Relaxed structures: Zn0.375Cd0.625Se/Zn0.375Cd0.1875Mg0.4375S0.6875Se0.3125 on InP(001)

Each layer is strained to the substrate's lattice, and an alloy is one quasirandom cell.

Bulk Zn0.375Cd0.1875Mg0.4375S0.6875Se0.3125, strained in its (001) plane (3 Cd, 7 Mg, 11 S, 5 Se and 6 Zn atoms), relaxed in r2SCAN+rVV10:
32
Lattice="8.3226 0 0 0 8.3226 0 0 0 10.6973" pbc="T T T"
Zn 4.182 8.298 0.621
Cd 8.299 8.298 0.637
Cd 0.04 4.189 0.715
Zn 4.133 4.185 0.67
S 2.22 4.167 2.031
S 6.11 4.235 1.954
S 6.113 8.236 1.969
Se 2.194 0.003 2.055
Mg 6.183 2.081 3.195
Zn 6.119 6.225 3.227
Zn 2.145 2.168 3.291
Zn 2.178 6.164 3.29
Se 8.305 6.164 4.47
Se 0.048 2.176 4.563
S 4.163 6.216 4.578
Se 4.122 2.102 4.705
Mg 4.091 8.216 5.989
Cd 0.085 8.294 6.021
Mg 0.008 4.212 6.144
Mg 4.154 4.267 6.06
S 2.115 4.236 7.446
S 6.211 4.185 7.4
Se 6.177 8.305 7.439
S 2.167 8.236 7.499
Mg 2.138 2.083 8.73
Zn 2.125 6.221 8.746
Mg 6.186 2.156 8.773
Mg 6.191 6.17 8.82
S 0.076 6.216 9.901
S 0.007 2.108 9.95
S 4.073 6.219 10.106
S 4.156 2.101 10.163

A superlattice of the two layers (20 Cd, 8 Mg, 15 S, 33 Se and 20 Zn atoms), relaxed in r2SCAN:
96
Lattice="8.3226 0 0 0 8.3226 0 0 0 34.1108" pbc="T T T"
Zn 0.021 0.035 0.713
Cd 8.318 4.141 0.76
Cd 4.175 4.204 0.817
Cd 4.164 8.299 0.795
Se 1.954 0.102 2.234
Se 6.388 0.115 2.22
Se 2.07 4.063 2.381
Se 6.26 4.064 2.398
Zn 2.047 2.041 3.767
Zn 6.282 2.037 3.773
Cd 2.027 6.29 3.775
Cd 6.305 6.308 3.767
Se 4.164 1.947 5.083
Se 0.004 2.068 5.206
Se 4.168 6.343 5.281
Se 0.002 6.232 5.423
Zn 0.005 0.038 6.647
Zn 4.166 0.033 6.641
Zn 0.002 4.098 6.657
Cd 4.166 4.091 6.656
Se 2.081 0.015 7.979
Se 6.25 0.016 7.981
Se 1.96 4.155 8.116
Se 6.368 4.154 8.119
Cd 2.011 2.033 9.661
Cd 6.309 2.034 9.665
Cd 2.015 6.299 9.67
Cd 6.307 6.298 9.673
Se 4.158 2.071 11.148
Se 4.159 6.248 11.207
Se 0 1.951 11.352
Se 0.002 6.374 11.407
Cd 4.157 0.032 12.793
Cd 0.004 4.135 12.832
Cd 4.149 4.126 12.764
Zn 8.318 0.036 12.883
Se 2.001 0.119 14.32
Se 6.312 0.108 14.318
Se 2.108 4.04 14.415
Se 6.206 4.038 14.39
Zn 6.212 2.057 15.834
Cd 2.114 6.27 15.806
Cd 6.187 6.251 15.8
Zn 2.108 2.052 15.859
Se 8.309 2.076 17.144
Se 4.173 2.057 17.281
Se 8.31 6.228 17.312
Se 4.153 6.239 17.461
Zn 4.2 0.026 18.738
Zn 4.158 4.12 18.739
Cd 8.261 0.033 18.804
Cd 8.317 4.11 18.825
S 2.223 4.136 20.099
S 6.086 4.187 20.096
S 6.09 8.27 20.141
Se 2.197 0.018 20.161
Zn 6.103 6.214 21.335
Mg 6.169 2.081 21.376
Zn 2.151 2.169 21.408
Zn 2.182 6.15 21.37
Se 8.309 6.158 22.566
Se 0.056 2.171 22.688
S 4.147 6.207 22.696
Se 4.101 2.103 22.854
Mg 4.068 8.211 24.103
Cd 0.076 8.282 24.135
Mg 0.021 4.211 24.24
Mg 4.147 4.264 24.187
S 6.221 4.183 25.494
S 2.112 4.232 25.558
S 2.16 8.247 25.622
Se 6.16 8.313 25.551
Zn 2.139 6.22 26.844
Mg 2.145 2.095 26.852
Mg 6.188 2.169 26.884
Mg 6.197 6.165 26.905
S 0.078 6.211 27.977
S 0.009 2.123 28.059
S 4.086 6.204 28.205
S 4.161 2.125 28.288
Zn 4.189 8.291 29.4
Cd 8.304 8.289 29.403
Cd 0.049 4.211 29.513
Zn 4.13 4.202 29.524
S 6.123 8.228 30.732
S 6.139 4.274 30.787
Se 2.198 8.307 30.821
S 2.195 4.197 30.891
Mg 6.21 2.073 31.917
Zn 2.117 2.133 32.061
Zn 6.149 6.269 32.066
Zn 2.173 6.214 32.156
Se 0.028 1.997 33.333
Se 4.149 2.102 33.376
S 4.185 6.242 33.401
Se 8.307 6.338 33.39
